Relaxed structures from a DFT study of interstitial C near the interface of SiO2 on the polar faces of 4H-SiC

They can include metastable forms and reference structures, such as a clean host or a free molecule. Learned potentials proposed many of the starting structures, and made any amorphous part.

A periodic cell (C92H8O63Si120), relaxed in r2SCAN:
283
Lattice="11.0972 0 0 -0.4268 11.089 0 -0.8096 0.6209 25.9901" pbc="T T T"
C 4.918 1.622 0.645
C 4.077 4.635 0.559
C 10.832 0.111 0.747
C 9.993 3.061 0.733
C 6.14 6.852 0.706
C 3.141 7.594 0.656
C 8.254 9.022 0.691
C 2.298 10.533 0.748
C 7.935 1.022 0.758
C 1.884 2.359 0.757
C 7.024 3.874 0.787
C 1.065 5.334 0.78
C 9.165 6.051 0.793
C 0.168 8.274 0.796
C 5.282 9.8 0.778
Si 3.625 2.897 1.24
Si 5.74 5.117 1.315
Si 2.803 5.841 1.284
Si 7.838 7.316 1.341
Si 4.858 8.072 1.334
Si 7.011 10.308 1.277
Si 1.448 0.643 1.371
Si 6.575 2.164 1.359
Si 0.598 3.564 1.358
Si 8.724 4.309 1.381
Si -0.234 6.559 1.406
Si 1.878 8.8 1.354
Si 9.966 9.493 1.362
Si 4.014 11.03 1.353
Si 9.621 1.364 1.477
C 6.585 2.148 3.243
C 3.617 2.894 3.17
C 0.619 3.615 3.238
C 5.736 5.11 3.216
C 2.784 5.85 3.198
C 7.874 7.315 3.227
C 4.876 8.069 3.222
C 1.898 8.8 3.239
C 9.993 9.521 3.247
C 7.026 10.307 3.192
C 4.026 11.03 3.236
C 1.462 0.662 3.253
C 9.599 1.393 3.315
C 8.736 4.354 3.255
C -0.222 6.569 3.271
Si 2.346 4.125 3.832
Si 6.59 8.568 3.837
Si 6.162 0.425 3.861
Si 3.18 1.174 3.855
Si 0.208 1.895 3.907
Si 8.294 2.632 3.886
Si 5.307 3.386 3.853
Si 10.444 4.846 3.882
Si 7.442 5.592 3.859
Si 4.468 6.343 3.861
Si 1.496 7.069 3.863
Si 9.582 7.801 3.878
Si 3.602 9.302 3.868
Si 0.612 10.023 3.878
Si 8.722 10.752 3.889
C 2.341 4.122 5.741
C 6.591 8.564 5.738
C 6.167 0.415 5.755
C 3.182 1.17 5.759
C 0.2 1.9 5.785
C 8.296 2.631 5.767
C 5.312 3.381 5.752
C 10.445 4.849 5.764
C 7.447 5.595 5.75
C 4.464 6.345 5.754
C 1.49 7.073 5.756
C 9.585 7.807 5.765
C 3.606 9.301 5.763
C 0.619 10.03 5.773
C 8.723 10.757 5.772
Si 1.48 0.669 6.401
Si 9.579 1.396 6.384
Si 6.585 2.136 6.38
Si 3.612 2.89 6.391
Si 0.639 3.629 6.383
Si 8.73 4.36 6.374
Si 5.736 5.11 6.373
Si 2.764 5.844 6.388
Si -0.218 6.578 6.374
Si 7.867 7.327 6.366
Si 4.888 8.069 6.382
Si 1.905 8.799 6.393
Si 10.009 9.532 6.397
Si 7.015 10.278 6.395
Si 4.035 11.024 6.393
C 7.864 7.334 8.242
C 1.479 0.673 8.292
C 9.579 1.393 8.258
C 6.584 2.128 8.264
C 3.615 2.887 8.29
C 0.644 3.629 8.261
C 8.733 4.358 8.252
C 5.731 5.112 8.254
C 2.76 5.844 8.286
C -0.213 6.583 8.25
C 4.889 8.069 8.275
C 1.907 8.8 8.283
C 10.011 9.537 8.283
C 7.016 10.282 8.288
C 4.035 11.023 8.29
Si 6.996 3.858 8.846
Si 9.163 6.115 8.834
Si 7.877 0.92 8.92
Si 4.885 1.654 8.944
Si 1.91 2.403 8.928
Si 10.04 3.108 8.856
Si 4.036 4.61 8.924
Si 1.053 5.349 8.915
Si 6.167 6.834 8.897
Si 3.19 7.57 8.922
Si 0.198 8.303 8.906
Si 8.298 9.048 8.909
Si 5.311 9.788 8.928
Si 2.332 10.526 8.92
Si -0.663 11.268 8.912
C 10.052 3.097 10.717
C 6.988 3.85 10.697
C 9.163 6.121 10.683
C 7.881 0.925 10.832
C 1.909 2.412 10.835
C 4.04 4.612 10.83
C 1.053 5.346 10.825
C 6.168 6.833 10.794
C 3.195 7.573 10.827
C 0.195 8.299 10.798
C 8.298 9.048 10.804
C 5.312 9.788 10.832
C 2.328 10.528 10.809
C -0.666 11.277 10.805
C 4.883 1.653 10.873
Si 8.734 4.357 11.115
Si 1.473 0.678 11.418
Si 5.774 5.095 11.4
Si -0.256 6.564 11.407
Si 7.884 7.302 11.4
Si 1.898 8.803 11.428
Si 10.015 9.546 11.407
Si 7.023 10.282 11.45
Si 9.589 1.428 11.462
Si 6.608 2.166 11.462
Si 3.604 2.903 11.505
Si 0.605 3.624 11.463
Si 2.767 5.849 11.459
Si 4.903 8.065 11.472
Si 4.023 11.002 11.486
C 8.741 4.341 12.839
C 1.478 0.681 13.276
C 5.818 5.083 13.281
C -0.283 6.537 13.31
C 7.903 7.274 13.297
C 1.881 8.801 13.305
C 10.019 9.562 13.278
C 7.024 10.282 13.338
C 9.586 1.455 13.443
C 6.621 2.179 13.398
C 0.568 3.628 13.415
C 2.787 5.865 13.361
C 4.921 8.06 13.415
C 4.02 10.984 13.407
C 3.587 2.922 13.466
Si 7.639 5.441 13.813
Si 8.358 2.882 13.898
Si 10.199 4.796 13.865
Si 4.557 6.304 13.932
Si 1.424 7.075 13.905
Si 9.598 7.818 13.862
Si 0.62 10.049 13.899
Si 8.731 10.781 13.944
Si 6.17 0.427 13.973
Si 3.165 1.151 13.972
Si 0.228 1.878 14.004
Si 5.349 3.416 13.975
Si 2.254 4.198 14.034
Si 6.664 8.53 13.976
Si 3.559 9.222 14.044
C 8.723 4.411 15.164
H 1.263 7.149 15.352
O 9.54 7.951 15.494
O 0.674 10.218 15.546
O 6.053 0.413 15.588
O 2.96 1.034 15.605
O 5.507 3.632 15.609
O 2.013 4.489 15.646
O 4.796 6.175 15.563
O 6.988 8.567 15.611
O 8.735 10.523 15.578
O 0.431 1.667 15.667
O 3.336 8.956 15.666
Si 8.486 9.012 16.146
Si 1.534 0.552 16.234
H 8.703 4.452 16.25
Si 5.19 4.927 16.532
Si 6.221 0.737 17.147
H 10.398 1.729 17.112
Si 2.402 5.148 17.078
O 2.444 6.763 17.094
Si 3.079 8.259 17.124
O 7.442 1.783 17.299
O 3.881 4.592 17.421
O 4.884 1.443 17.743
O 6.284 5.297 17.659
O 8.753 8.957 17.714
O 4.533 8.193 17.817
O 1.219 11.513 17.836
O 6.089 10.403 17.879
O 9.995 1.492 17.959
O 2.079 9.112 18.072
O 1.467 4.569 18.259
Si 8.593 2.143 18.375
O 8.729 3.764 18.498
O 8.954 6.468 18.689
Si 5.582 9.072 18.662
Si 8.393 7.973 18.941
Si 1.473 10.334 18.948
Si 4.563 2.221 19.132
O 6.78 8.062 19.062
O 3.004 2.619 19.244
Si 5.899 5.04 19.256
O 5.508 3.482 19.39
Si 8.718 5.06 19.473
Si 1.875 3.712 19.584
H 4.853 5.931 19.744
O 0.062 10.027 19.665
O 8.123 1.458 19.768
O 4.871 9.574 20.012
O 0.536 2.96 20.102
O 7.248 5.217 20.137
O 2.507 10.675 20.169
O 4.964 1.179 20.293
O 9.067 8.556 20.275
O 9.822 4.834 20.625
Si 4.053 10.784 20.682
O 2.402 4.726 20.76
Si 10.078 9.689 20.817
Si -0.475 3.552 21.231
Si 8.649 1.164 21.262
O 9.204 10.963 21.289
O 9.555 2.444 21.691
O 0.895 6.664 21.751
Si 1.648 5.261 22.102
O -0.258 9.043 22.098
O 7.339 0.957 22.214
O 4.487 10.715 22.244
O 0.497 4.128 22.404
Si 0.046 7.607 22.749
O 9.697 6.871 23.078
Si 5.602 11.575 23.07
O 2.628 5.609 23.334
O 5.233 1.67 23.806
O 8.427 4.422 24.018
O 0.973 7.8 24.094
O 3.886 3.691 24.244
Si 9.252 5.827 24.231
O 2.658 1.462 24.343
O 9.672 2.057 24.293
O 3.836 8.101 24.291
O 6.599 8.257 24.279
O 2.234 9.989 24.307
O 8.659 10.393 24.326
O 6.115 10.682 24.308
O -0.047 11.29 24.319
O 5.044 5.945 24.35
O -0.361 5.23 24.627
Si 3.572 5.203 24.608
Si 4.044 2.199 24.747
Si 5.259 7.482 24.829
Si 2.323 8.45 24.778
Si 7.262 9.683 24.828
Si 1.456 11.258 24.892
Si 9.581 11.654 24.869
Si 8.667 3.119 25.01
O 7.37 2.11 25.346
O 8.533 6.759 25.335
C 0.62 5.541 25.43
H 1.016 2.969 25.651
H 6.218 4.496 25.682
H -0.651 8.861 25.69
H 4.438 10.424 25.675

A periodic cell (C92H8O63Si120, charge -2), relaxed in r2SCAN:
283
Lattice="11.0972 0 0 -0.4268 11.089 0 -0.8096 0.6209 25.9901" pbc="T T T"
C 4.046 4.63 0.639
C 7.963 1.022 0.74
C 4.93 1.631 0.662
C 6.163 6.848 0.733
C 3.188 7.609 0.651
C 8.268 9.016 0.699
C 10.848 0.106 0.771
C 1.939 2.327 0.755
C 9.997 3.037 0.761
C 7.038 3.882 0.78
C 1.084 5.386 0.804
C 9.231 6.042 0.798
C 0.184 8.297 0.806
C 5.307 9.809 0.797
C 2.317 10.536 0.775
Si 0.659 3.626 1.095
Si 6.597 2.168 1.333
Si 3.633 2.908 1.272
Si 5.723 5.107 1.29
Si 2.786 5.849 1.284
Si 7.873 7.292 1.325
Si 4.889 8.072 1.338
Si 1.903 8.796 1.347
Si 7.036 10.311 1.272
Si 1.467 0.651 1.388
Si 8.752 4.302 1.373
Si -0.172 6.571 1.422
Si 9.981 9.492 1.369
Si 4.034 11.039 1.358
Si 9.639 1.372 1.489
C 6.6 2.141 3.237
C 3.625 2.88 3.201
C 0.629 3.588 3.218
C 5.747 5.1 3.22
C 2.777 5.85 3.211
C 7.893 7.302 3.228
C 4.889 8.061 3.234
C 1.911 8.792 3.246
C 7.041 10.3 3.199
C 4.039 11.024 3.249
C 1.472 0.652 3.272
C 9.608 1.378 3.33
C 8.747 4.343 3.258
C -0.207 6.563 3.294
C 10.004 9.508 3.261
Si 5.315 3.38 3.844
Si 2.323 4.108 3.808
Si 7.453 5.577 3.846
Si 4.469 6.327 3.847
Si 6.606 8.555 3.825
Si 6.176 0.42 3.852
Si 3.186 1.168 3.858
Si 0.223 1.911 3.893
Si 8.308 2.624 3.875
Si 10.477 4.813 3.853
Si 1.504 7.059 3.864
Si 9.596 7.783 3.876
Si 3.614 9.294 3.863
Si 0.623 10.015 3.874
Si 8.736 10.744 3.888
C 2.347 4.112 5.745
C 6.6 8.553 5.739
C 6.175 0.406 5.758
C 3.187 1.157 5.771
C 0.205 1.882 5.794
C 8.303 2.621 5.77
C 5.321 3.369 5.757
C 10.451 4.838 5.763
C 7.454 5.585 5.752
C 4.469 6.334 5.756
C 1.497 7.066 5.768
C 9.59 7.797 5.773
C 3.613 9.292 5.769
C 0.625 10.016 5.78
C 8.729 10.744 5.78
Si 1.481 0.658 6.395
Si 9.588 1.385 6.375
Si 6.594 2.128 6.371
Si 3.616 2.883 6.379
Si 0.644 3.616 6.366
Si 8.741 4.352 6.36
Si 5.743 5.1 6.361
Si 2.769 5.83 6.377
Si -0.213 6.564 6.363
Si 7.874 7.315 6.357
Si 4.894 8.057 6.37
Si 1.911 8.787 6.388
Si 10.015 9.519 6.391
Si 7.022 10.267 6.387
Si 4.041 11.015 6.386
C 7.866 7.324 8.245
C 1.482 0.661 8.297
C 9.58 1.382 8.26
C 6.587 2.118 8.266
C 3.618 2.876 8.291
C 0.646 3.618 8.262
C 8.736 4.348 8.253
C 5.735 5.102 8.254
C 2.764 5.834 8.288
C -0.211 6.573 8.252
C 4.893 8.058 8.275
C 1.91 8.791 8.288
C 10.014 9.527 8.287
C 7.019 10.271 8.291
C 4.039 11.012 8.293
Si 10.042 3.098 8.846
Si 6.998 3.849 8.838
Si 9.165 6.104 8.827
Si 7.878 0.91 8.913
Si 4.887 1.643 8.935
Si 1.912 2.393 8.918
Si 4.038 4.599 8.913
Si 1.054 5.337 8.904
Si 6.168 6.823 8.889
Si 3.192 7.56 8.912
Si 0.201 8.292 8.899
Si 8.3 9.037 8.902
Si 5.313 9.777 8.922
Si 2.335 10.517 8.915
Si -0.661 11.258 8.905
C 10.049 3.086 10.714
C 6.985 3.84 10.697
C 9.161 6.111 10.683
C 7.878 0.915 10.833
C 1.909 2.401 10.831
C 4.04 4.601 10.826
C 1.05 5.336 10.821
C 6.166 6.824 10.795
C 3.194 7.565 10.823
C 0.194 8.289 10.799
C 8.296 9.038 10.805
C 5.311 9.778 10.834
C 2.328 10.518 10.811
C -0.668 11.266 10.806
C 4.883 1.641 10.873
Si 8.732 4.346 11.107
Si 1.472 0.669 11.411
Si 0.601 3.613 11.447
Si 5.771 5.085 11.393
Si 2.766 5.841 11.441
Si -0.258 6.554 11.399
Si 7.882 7.292 11.394
Si 1.898 8.794 11.421
Si 10.013 9.535 11.401
Si 7.021 10.272 11.444
Si 9.587 1.418 11.454
Si 6.606 2.156 11.456
Si 3.603 2.891 11.493
Si 4.9 8.056 11.466
Si 4.022 10.991 11.484
C 8.736 4.331 12.834
C 1.473 0.67 13.272
C 5.813 5.075 13.28
C 2.784 5.858 13.34
C -0.288 6.527 13.308
C 7.898 7.264 13.297
C 1.876 8.791 13.302
C 10.013 9.551 13.276
C 7.019 10.272 13.336
C 9.581 1.445 13.44
C 6.616 2.171 13.398
C 0.561 3.616 13.397
C 4.914 8.051 13.416
C 4.016 10.974 13.413
C 3.583 2.911 13.457
Si 7.635 5.431 13.81
Si 8.354 2.872 13.893
Si 10.196 4.784 13.856
Si 4.547 6.294 13.922
Si 1.421 7.064 13.893
Si 9.593 7.809 13.863
Si 0.614 10.039 13.892
Si 8.726 10.77 13.94
Si 6.167 0.419 13.973
Si 3.157 1.141 13.97
Si 0.223 1.869 13.994
Si 5.342 3.409 13.972
Si 2.249 4.189 13.998
Si 6.657 8.52 13.972
Si 3.551 9.21 14.049
C 8.721 4.399 15.16
H 1.268 7.137 15.339
O 9.528 7.943 15.497
O 0.66 10.208 15.54
O 6.063 0.409 15.59
O 2.944 1.021 15.603
O 5.484 3.629 15.608
O 1.998 4.498 15.594
O 4.762 6.167 15.557
O 6.975 8.558 15.608
O 8.726 10.512 15.575
O 0.422 1.66 15.658
O 3.315 8.939 15.672
Si 8.471 9.003 16.147
Si 1.516 0.542 16.233
H 8.703 4.439 16.246
Si 5.146 4.919 16.532
Si 2.349 5.134 17.041
H 10.36 1.752 17.094
O 2.4 6.752 17.102
Si 3.042 8.248 17.136
Si 6.191 0.741 17.152
O 7.413 1.777 17.333
O 3.825 4.583 17.4
O 4.845 1.462 17.7
O 6.227 5.299 17.662
O 8.717 8.959 17.716
O 4.493 8.188 17.834
O 1.187 11.492 17.832
O 9.968 1.506 17.942
O 6.029 10.407 17.892
O 1.355 4.485 18.123
O 2.042 9.104 18.079
Si 8.574 2.153 18.397
O 8.688 3.779 18.484
O 8.89 6.486 18.695
Si 5.53 9.079 18.686
Si 8.351 7.994 18.96
Si 1.435 10.325 18.965
Si 4.484 2.224 19.092
O 6.738 8.08 19.074
O 2.913 2.574 19.157
Si 5.834 5.047 19.263
O 5.404 3.499 19.375
Si 1.78 3.678 19.481
Si 8.666 5.069 19.473
H 4.806 5.961 19.742
O 0.021 10.027 19.672
O 8.137 1.48 19.799
O 4.821 9.58 20.032
O 0.455 2.958 20.067
O 7.191 5.2 20.13
O 4.911 1.185 20.24
O 2.469 10.675 20.181
O 9.016 8.593 20.285
O 2.342 4.757 20.539
O 9.782 4.862 20.602
Si 4.018 10.807 20.701
Si 10.055 9.695 20.856
Si -0.49 3.609 21.235
Si 8.651 1.201 21.311
O 9.201 10.99 21.321
O 1.003 6.757 21.617
O 9.553 2.489 21.716
Si 1.735 5.331 21.953
O -0.276 9.027 22.105
O 7.323 1.006 22.236
O 4.473 10.789 22.246
O 0.53 4.239 22.321
Si 0.197 7.609 22.732
O 2.951 5.615 22.933
Si 5.59 11.616 23.118
O 10 6.735 23.177
O 5.214 1.705 23.857
O 8.821 4.414 24.05
O 1.169 7.877 24
O 9.745 1.993 24.301
O 3.718 3.72 24.288
O 6.635 8.192 24.325
O 3.956 8.252 24.283
O 2.336 10.066 24.342
O 8.658 10.361 24.333
O 6.118 10.646 24.283
O 2.62 1.483 24.354
O -0.033 11.187 24.355
Si 9.732 5.764 24.463
O 4.823 5.934 24.482
Si 3.179 5.217 24.58
O 1.41 5.246 24.662
Si 3.988 2.254 24.768
Si 2.44 8.52 24.778
Si 7.263 9.641 24.834
Si 5.25 7.431 24.853
Si 1.47 11.266 24.926
Si 9.603 11.598 24.899
Si 8.786 3.104 25.026
O 7.447 2.094 25.322
C 0.187 5.334 25.39
O 8.677 6.683 25.352
H 1.155 2.893 25.65
H 6.213 4.512 25.673
H -0.641 8.856 25.701
H 4.456 10.427 25.694

A periodic cell (C92H8O63Si120, charge -1, net moment 1 μB), relaxed in r2SCAN:
283
Lattice="11.0972 0 0 -0.4268 11.089 0 -0.8096 0.6209 25.9901" pbc="T T T"
C 4.053 4.631 0.609
C 3.169 7.592 0.643
C 7.961 1.021 0.735
C 4.917 1.628 0.652
C 6.16 6.84 0.721
C 8.266 9.008 0.69
C 10.845 0.086 0.763
C 1.894 2.35 0.778
C 10.024 3.032 0.774
C 7.037 3.871 0.774
C 1.065 5.297 0.77
C 9.221 6.033 0.787
C 0.187 8.264 0.802
C 5.3 9.799 0.787
C 2.311 10.53 0.77
Si 6.589 2.16 1.331
Si 3.624 2.904 1.258
Si 5.73 5.102 1.291
Si 2.786 5.834 1.276
Si 7.866 7.289 1.323
Si 4.881 8.062 1.332
Si 1.898 8.789 1.348
Si 7.031 10.302 1.267
Si 1.458 0.639 1.381
Si 0.626 3.576 1.361
Si 8.746 4.295 1.369
Si -0.185 6.542 1.417
Si 9.979 9.471 1.365
Si 4.029 11.031 1.354
Si 9.636 1.349 1.487
C 6.597 2.133 3.231
C 3.621 2.878 3.191
C 5.743 5.093 3.213
C 2.772 5.839 3.2
C 7.889 7.295 3.221
C 4.884 8.054 3.224
C 1.908 8.784 3.241
C 7.037 10.293 3.191
C 4.036 11.018 3.242
C 1.469 0.646 3.266
C 9.606 1.37 3.327
C 0.625 3.589 3.264
C 8.744 4.337 3.254
C -0.208 6.551 3.285
C 10.002 9.499 3.254
Si 5.315 3.372 3.844
Si 2.345 4.109 3.836
Si 7.448 5.573 3.847
Si 4.469 6.323 3.846
Si 6.602 8.549 3.825
Si 6.173 0.412 3.853
Si 3.186 1.161 3.859
Si 0.214 1.88 3.915
Si 8.302 2.616 3.878
Si 10.454 4.824 3.882
Si 1.502 7.055 3.868
Si 9.591 7.778 3.876
Si 3.612 9.288 3.863
Si 0.621 10.006 3.876
Si 8.731 10.732 3.889
C 2.346 4.108 5.75
C 7.452 5.58 5.748
C 4.466 6.329 5.749
C 6.598 8.548 5.734
C 6.173 0.401 5.753
C 3.186 1.154 5.767
C 0.204 1.88 5.797
C 8.301 2.616 5.767
C 5.318 3.364 5.752
C 10.448 4.833 5.77
C 1.495 7.061 5.764
C 9.59 7.79 5.768
C 3.612 9.287 5.764
C 0.623 10.012 5.777
C 8.728 10.739 5.776
Si 1.483 0.652 6.401
Si 9.582 1.38 6.381
Si 6.59 2.122 6.375
Si 3.617 2.876 6.387
Si 0.642 3.612 6.381
Si 8.733 4.346 6.369
Si 5.74 5.095 6.364
Si 2.768 5.83 6.385
Si -0.214 6.563 6.372
Si 7.871 7.311 6.359
Si 4.893 8.053 6.372
Si 1.91 8.784 6.391
Si 10.013 9.515 6.394
Si 7.02 10.261 6.389
Si 4.04 11.01 6.388
C 7.865 7.32 8.241
C 1.481 0.658 8.295
C 9.579 1.379 8.259
C 6.586 2.114 8.263
C 3.617 2.873 8.29
C 0.645 3.615 8.263
C 8.734 4.345 8.252
C 5.733 5.099 8.251
C 2.763 5.831 8.287
C -0.212 6.57 8.252
C 4.892 8.055 8.271
C 1.909 8.788 8.285
C 10.013 9.523 8.284
C 7.018 10.268 8.288
C 4.038 11.009 8.29
Si 6.996 3.845 8.841
Si 9.164 6.102 8.83
Si 7.877 0.906 8.916
Si 4.887 1.639 8.939
Si 1.912 2.389 8.924
Si 10.04 3.094 8.851
Si 4.038 4.597 8.918
Si 1.054 5.335 8.91
Si 6.167 6.82 8.892
Si 3.192 7.558 8.916
Si 0.2 8.29 8.903
Si 8.299 9.034 8.904
Si 5.312 9.774 8.924
Si 2.334 10.513 8.918
Si -0.663 11.254 8.908
C 10.048 3.085 10.714
C 6.985 3.838 10.695
C 9.161 6.11 10.682
C 7.878 0.913 10.831
C 1.908 2.4 10.831
C 4.04 4.6 10.826
C 1.05 5.335 10.821
C 6.166 6.822 10.793
C 3.194 7.563 10.822
C 0.194 8.287 10.798
C 8.296 9.036 10.803
C 5.311 9.776 10.831
C 2.328 10.517 10.809
C -0.668 11.264 10.804
C 4.883 1.64 10.871
Si 8.732 4.345 11.11
Si 1.472 0.667 11.413
Si 5.771 5.084 11.396
Si 2.765 5.839 11.446
Si -0.259 6.553 11.403
Si 7.882 7.29 11.397
Si 1.898 8.792 11.425
Si 10.013 9.533 11.404
Si 7.021 10.27 11.446
Si 9.586 1.416 11.457
Si 6.606 2.155 11.458
Si 3.603 2.89 11.497
Si 0.601 3.612 11.452
Si 4.901 8.054 11.468
Si 4.022 10.989 11.485
C 8.736 4.331 12.835
C 1.474 0.67 13.271
C 5.814 5.075 13.28
C 2.784 5.857 13.343
C -0.288 6.527 13.309
C 7.899 7.264 13.297
C 1.877 8.791 13.302
C 10.014 9.55 13.276
C 7.019 10.272 13.335
C 9.582 1.445 13.437
C 6.617 2.17 13.397
C 0.562 3.616 13.399
C 4.915 8.051 13.414
C 4.017 10.974 13.411
C 3.583 2.911 13.457
Si 7.635 5.43 13.811
Si 8.354 2.872 13.894
Si 10.196 4.784 13.858
Si 4.548 6.295 13.924
Si 1.421 7.064 13.896
Si 9.593 7.809 13.864
Si 0.615 10.039 13.895
Si 8.727 10.771 13.939
Si 6.168 0.419 13.973
Si 3.159 1.141 13.969
Si 0.224 1.868 13.995
Si 5.343 3.408 13.973
Si 2.25 4.189 14.005
Si 6.657 8.52 13.973
Si 3.552 9.21 14.049
C 8.721 4.399 15.16
H 1.267 7.137 15.342
O 9.529 7.946 15.498
O 0.663 10.21 15.541
O 6.066 0.41 15.589
O 2.947 1.024 15.601
O 5.488 3.63 15.607
O 2.001 4.496 15.603
O 4.767 6.169 15.556
O 6.977 8.561 15.607
O 8.727 10.516 15.572
O 0.422 1.661 15.658
O 3.319 8.942 15.671
Si 8.473 9.008 16.146
Si 1.519 0.545 16.231
H 8.703 4.438 16.246
Si 5.154 4.922 16.531
Si 2.358 5.139 17.046
H 10.371 1.752 17.11
O 2.407 6.756 17.101
Si 3.046 8.254 17.135
Si 6.199 0.745 17.151
O 7.423 1.779 17.328
O 3.834 4.587 17.404
O 4.855 1.469 17.701
O 6.239 5.303 17.658
O 8.721 8.971 17.715
O 4.495 8.195 17.837
O 1.196 11.505 17.83
O 6.035 10.412 17.895
O 9.976 1.517 17.96
O 1.375 4.501 18.148
O 2.044 9.111 18.077
Si 8.578 2.167 18.393
O 8.695 3.792 18.476
O 8.905 6.499 18.693
Si 5.537 9.083 18.685
Si 8.356 8.004 18.956
Si 1.443 10.336 18.959
Si 4.504 2.23 19.094
O 6.744 8.082 19.071
O 2.933 2.582 19.173
Si 5.847 5.054 19.258
O 5.424 3.504 19.379
Si 1.803 3.685 19.496
Si 8.676 5.081 19.464
H 4.817 5.965 19.738
O 0.026 10.045 19.666
O 8.132 1.509 19.803
O 4.833 9.581 20.039
O 0.479 2.967 20.086
O 7.204 5.213 20.128
O 4.929 1.189 20.242
O 2.477 10.682 20.177
O 9.019 8.608 20.283
O 2.368 4.756 20.573
O 9.792 4.87 20.597
Si 4.026 10.811 20.693
Si 10.053 9.718 20.839
Si -0.484 3.62 21.234
Si 8.653 1.222 21.307
O 9.2 11.009 21.317
O 1.002 6.771 21.61
O 9.56 2.504 21.727
Si 1.731 5.347 21.956
O -0.275 9.056 22.096
O 7.33 1.023 22.246
O 4.473 10.799 22.247
O 0.524 4.264 22.332
Si 0.182 7.633 22.703
O 2.92 5.67 22.975
O 9.968 6.762 23.135
Si 5.592 11.626 23.109
O 5.216 1.715 23.862
O 1.151 7.879 23.988
O 8.828 4.414 24.056
O 9.776 1.998 24.309
O 3.681 3.713 24.268
O 3.937 8.198 24.281
O 6.632 8.201 24.31
O 2.353 10.059 24.346
O 8.655 10.363 24.324
O 6.114 10.658 24.286
O 2.606 1.481 24.354
Si 9.69 5.797 24.414
O -0.031 11.162 24.351
O 4.89 5.913 24.452
Si 3.277 5.237 24.564
O 1.347 5.218 24.675
Si 3.978 2.247 24.757
Si 5.265 7.428 24.842
Si 2.427 8.509 24.766
Si 7.258 9.65 24.823
Si 1.47 11.254 24.919
Si 9.608 11.589 24.888
Si 8.811 3.1 25.031
O 7.469 2.102 25.325
C 0.218 5.566 25.297
O 8.669 6.701 25.341
H 1.032 2.981 25.672
H 6.219 4.5 25.668
H -0.637 8.835 25.696
H 4.451 10.422 25.684
